Relaxed surfaces of Ca3Pb2O7 (Cmc21)

Miller indices refer to the conventional cell with roughly a = 19.9 Å, b = 5.7 Å, c = 5.9 Å. A slab's termination, or an adsorbate's site, needn't be the most stable one. Unless it was free, the lattice is the bulk crystal's, which may come from another functional.

A (312) slab (30 Ca, 70 O and 20 Pb atoms), relaxed in r2SCAN with the first 48 atoms held:
120
Lattice="11.9215 0 0 5.755 11.5803 0 0 0 28.3757" pbc="T T F"
Pb 9.856 4.608 11.798
O 3.733 0.915 11.879
Ca 9.019 7.953 11.925
O 0.753 1.188 12.02
O 6.784 7.334 12.189
Ca 3.292 6.17 12.43
O 11.845 4.439 12.57
O 11.882 8.169 12.728
O 15.926 8.336 12.689
Pb 7.859 11.278 12.746
Ca 14.043 9.591 12.826
O 5.978 2.707 12.891
Pb 7.672 1.328 13.035
O 9.159 2.939 13.004
O 11.986 11.254 12.998
O 9.342 0.006 13.238
Ca 6.883 4.849 13.248
O 3.201 3.72 13.259
O 9.283 6.093 13.308
O 9.19 9.705 13.486
O 6.233 10.07 13.535
Ca 13.004 2.798 13.621
Ca 11.833 6.219 14.017
Pb 5.675 7.997 13.982
O 5.112 5.907 14.339
Pb 11.235 9.6 14.258
Ca 4.642 1.365 14.385
O 14.053 6.18 14.48
O 2.408 0.746 14.649
Ca 16.592 11.162 14.889
O 13.223 9.431 15.029
O 11.55 1.747 15.149
O 7.505 1.581 15.188
Pb 3.483 4.69 15.205
Ca 9.666 3.003 15.286
O 7.357 7.699 15.351
O 7.61 4.665 15.458
Pb 9.051 6.32 15.495
O 10.538 7.931 15.464
O 10.721 4.998 15.698
O 4.579 8.712 15.719
Ca 8.262 9.841 15.708
O 10.661 11.085 15.768
O 4.813 3.117 15.946
O 1.856 3.482 15.995
Ca 14.383 7.79 16.081
Pb 1.299 1.409 16.442
Ca 13.212 11.211 16.477
O 3.995 6.306 7.649
Ca 5.997 7.395 7.591
O 6.786 9.592 7.642
O 8.935 4.031 7.838
O 15.108 9.827 7.922
Ca 17.06 11.066 7.875
O 9.073 1.311 8.205
O 12.198 1.546 8.23
Pb 10.644 2.902 8.181
O 11.665 4.784 8.201
O 6.397 5.233 8.493
Ca 9.707 5.95 8.526
Ca 4.265 4.334 8.672
O 9.268 11.481 8.92
Ca 14.965 7.824 8.972
Pb 8.423 9.626 8.991
O 8.137 7.515 9.159
Ca 7.534 2.976 9.334
Pb 14.46 11.169 9.394
O 5.327 2.403 9.717
O 5.18 7.836 9.671
Ca 1.909 1.275 9.854
O 2.617 3.415 10.14
O 10.465 9.245 10.185
O 16.426 11.128 10.175
Ca 12.609 4.599 10.261
Pb 6.469 6.276 10.329
O 10.546 3.17 10.351
Ca 5.316 0.02 10.523
O 13.562 9.507 10.475
O 10.552 6.339 10.616
O 13.658 6.642 10.571
Pb 12.031 7.967 10.638
O 7.757 0.989 10.773
O 7.869 4.738 11.005
O 7.635 10.038 10.954
O 4.843 5.116 11.152
Ca 5.465 9.421 11.233
Pb 4.305 3.015 11.478
Ca 10.498 1.268 11.611
O 6.482 10.911 16.676
Pb 6.876 2.984 16.754
Ca 5.966 6.255 16.784
O 15.396 11.198 16.863
O 3.777 5.666 17.161
Ca 12.233 4.572 17.338
O 8.906 2.81 17.518
O 12.874 6.716 17.626
Ca 11.128 8.126 17.68
O 9.183 9.558 17.733
Pb 4.833 9.697 17.753
Pb 10.404 11.399 17.895
O 5.898 1.562 18.039
O 9.036 6.704 18.024
O 2.956 1.086 18.106
O 12.161 2.218 18.172
Ca 4.11 3.306 18.172
O 6.466 4.48 18.214
O 15.031 8.516 18.218
O 11.993 10.145 18.193
O 6.118 7.985 18.252
Ca 10.167 1.133 18.38
Ca 8.746 4.6 18.832
Pb 14.585 6.51 18.906
Pb 8.021 8.329 18.992
O 2.192 4.298 19.203
O 17.035 11.001 19.346
O 10.93 4.397 19.524
Ca 7.193 11.561 19.786
Pb 12.494 3.235 20.105
O 8.077 9.586 20.53
O 1.232 1.741 21.203

A (112) slab (24 Ca, 56 O and 16 Pb atoms), relaxed in r2SCAN with the first 40 atoms held:
96
Lattice="10.3143 0 0 -3.187 12.5326 0 0 0 26.7702" pbc="T T F"
Pb 5.577 4.957 11.381
Ca 5.902 11.994 11.379
Ca 2.236 10.633 11.521
O 7.731 4.662 11.633
O 4.623 0.225 11.853
Pb -0.836 5.949 11.919
O 3.932 8.759 12.077
O 0.911 7.15 12.21
O 5.347 3.035 12.372
Ca -0.711 12.507 12.538
Ca 6.759 7.964 12.593
Pb 6.37 1.124 12.701
Ca 3.058 6.712 12.794
O -1.407 10.024 12.764
O 2.071 2.199 12.924
O 4.19 11.723 12.942
O 0.008 4.3 13.059
Pb -0.043 2.116 13.24
O 5.583 6.066 13.273
O 7.078 12.457 13.341
O 8.117 2.065 13.624
O 8.471 6.801 13.672
Ca 0.111 8.585 13.811
O 1.869 10.016 13.766
Ca 7.495 4.302 14.006
Pb 3.984 9.797 14.008
Ca 3.83 2.941 14.149
O 6.138 9.503 14.26
O 3.03 5.066 14.48
Pb -2.429 10.789 14.546
O 5.526 1.066 14.704
O -0.683 11.99 14.837
O 3.753 7.876 14.999
Ca 8.353 0.271 15.22
Ca 0.883 4.815 15.165
Pb 4.776 5.964 15.328
O 0.187 2.332 15.391
Ca 1.464 11.553 15.421
O 5.784 4.03 15.569
O 0.478 7.04 15.551
O 1.521 0.006 7.633
O 8.871 1.26 8.359
O 5.172 0.457 8.473
Ca 0.119 11.81 8.716
Pb 7.148 0.246 8.835
Ca 4.149 5.758 9.005
O 3.106 7.813 9.141
Pb 0.783 1.082 9.16
O 5.664 4.05 9.456
O 2.496 2.225 9.636
Ca 0.88 7.521 9.949
O 4.101 10.932 9.897
Ca 8.377 3.269 9.991
O 0.453 9.905 9.995
O 0.042 5.173 10.127
Pb 4.705 8.801 10.105
Ca 4.671 2.085 10.181
O 5.7 6.931 10.293
O -1.737 11.891 10.455
O 7.143 1.365 10.647
O -1.503 7.701 10.65
Pb -1.615 9.77 10.68
O 6.511 9.759 10.847
O -0.24 1.892 10.865
O 3.412 5.188 11.045
Ca 1.634 3.754 11.152
O -1.489 9.136 15.672
Pb -1.609 6.954 15.803
O 3.915 10.97 15.79
O 8.747 4.824 15.913
O 6.869 11.68 16.212
O 3.468 2.3 16.331
O 6.676 6.903 16.393
Ca 1.685 0.95 16.496
Pb 5.556 2.002 16.674
O 7.699 1.864 16.751
Ca 5.916 9.084 16.8
Ca 2.438 7.737 16.919
O 1.383 9.818 17.208
Pb -0.731 3.207 17.303
O 4.035 5.911 17.289
O 1.128 4.16 17.367
O 5.305 0.03 17.545
Ca 6.642 4.865 17.71
Ca -0.795 10.046 17.767
Ca 3.257 3.904 17.923
Pb 3.229 10.812 17.895
O 4.033 8.94 18.026
O -1.313 12.102 18.258
O 7.305 9.745 18.424
Pb 6.92 11.806 18.445
O 9.934 1.411 18.479
O 5.448 3.1 18.482
O 8.31 3.874 18.789
O 4.794 11.942 18.924
Ca 7.572 1.716 19.047
